Relaxed surfaces of NiCd (P4/mmm)

Miller indices refer to the conventional cell with roughly a = 3.0 Å, c = 3.4 Å. A slab's termination, or an adsorbate's site, needn't be the most stable one. Unless it was free, the lattice is the bulk crystal's, which may come from another functional.

A (101) slab (4 Cd and 4 Ni atoms), relaxed in RPBE with the first 4 atoms held:
8
Lattice="3.0035 0 0 0 4.6149 0 0 0 21.221" pbc="T T F"
Cd 1.502 0.353 9.47
Ni 0 2.66 9.47
Ni 0 0.705 11.751
Cd 1.502 3.013 11.751
Cd 1.502 1.996 6.976
Ni 0 4.243 7.383
Ni 0 3.737 13.838
Cd 1.502 1.369 14.245

A (101) slab (4 Cd and 4 Ni atoms), relaxed in RPBE with the first 4 atoms held:
8
Lattice="3.0035 0 0 0 4.6149 0 0 0 21.221" pbc="T T F"
Cd 1.502 1.996 5.726
Ni 0 4.243 6.133
Cd 1.502 0.353 8.22
Ni 0 2.66 8.22
Cd 1.502 2.834 10.441
Ni 0 0.534 10.611
Ni 0 3.495 12.568
Cd 1.502 1.148 12.996

A (101) slab with CO added as an adsorbate (1 C, 8 Cd, 8 Ni and 1 O atoms), relaxed in RPBE with the first 8 atoms held:
18
Lattice="3.0035 4.6149 0 -3.0035 4.6149 0 0 0 21.221" pbc="T T F"
Cd -1.502 6.611 5.726
Cd 1.502 6.611 5.726
Ni 0 4.243 6.133
Ni 0 8.858 6.133
Ni 0 2.66 8.22
Cd -1.502 4.967 8.22
Cd 1.502 4.967 8.22
Ni 0 7.275 8.22
Cd -1.48 2.806 10.406
Cd 1.473 3.002 10.492
Ni 0.126 0.587 10.59
Ni -0.15 5.216 10.606
Ni 0.166 8.135 12.535
Ni -0.241 3.511 12.831
Cd 1.476 5.605 12.831
Cd -1.512 5.925 12.941
C -0.314 3.369 14.583
O -0.38 3.318 15.745

A (101) slab with CO added as an adsorbate (1 C, 8 Cd, 8 Ni and 1 O atoms), relaxed in RPBE with the first 8 atoms held:
18
Lattice="3.0035 4.6149 0 -3.0035 4.6149 0 0 0 21.221" pbc="T T F"
Cd -1.502 6.611 5.726
Cd 1.502 6.611 5.726
Ni 0 4.243 6.133
Ni 0 8.858 6.133
Ni 0 2.66 8.22
Cd -1.502 4.967 8.22
Cd 1.502 4.967 8.22
Ni 0 7.275 8.22
Cd -1.502 2.792 10.384
Cd 1.502 3.029 10.524
Ni 0.164 0.615 10.579
Ni -0.164 5.229 10.58
Ni -0.299 3.352 12.721
Ni 0.3 7.967 12.722
Cd 1.502 5.353 12.803
Cd -1.502 5.908 12.968
C -1.501 3.279 14.188
O -1.501 3.279 15.374

A (101) slab (8 Cd and 8 Ni atoms), relaxed in RPBE with the first 8 atoms held:
16
Lattice="3.0035 4.6149 0 -3.0035 4.6149 0 0 0 21.221" pbc="T T F"
Cd -1.502 6.611 5.726
Cd 1.502 6.611 5.726
Ni 0 4.243 6.133
Ni 0 8.858 6.133
Ni 0 2.66 8.22
Cd -1.502 4.967 8.22
Cd 1.502 4.967 8.22
Ni 0 7.275 8.22
Cd -1.502 2.715 10.393
Cd 1.502 2.959 10.5
Ni 0.162 0.543 10.633
Ni -0.162 5.157 10.633
Ni -0.224 3.525 12.579
Ni 0.225 8.139 12.58
Cd 1.502 5.634 12.964
Cd -1.502 5.947 13.06
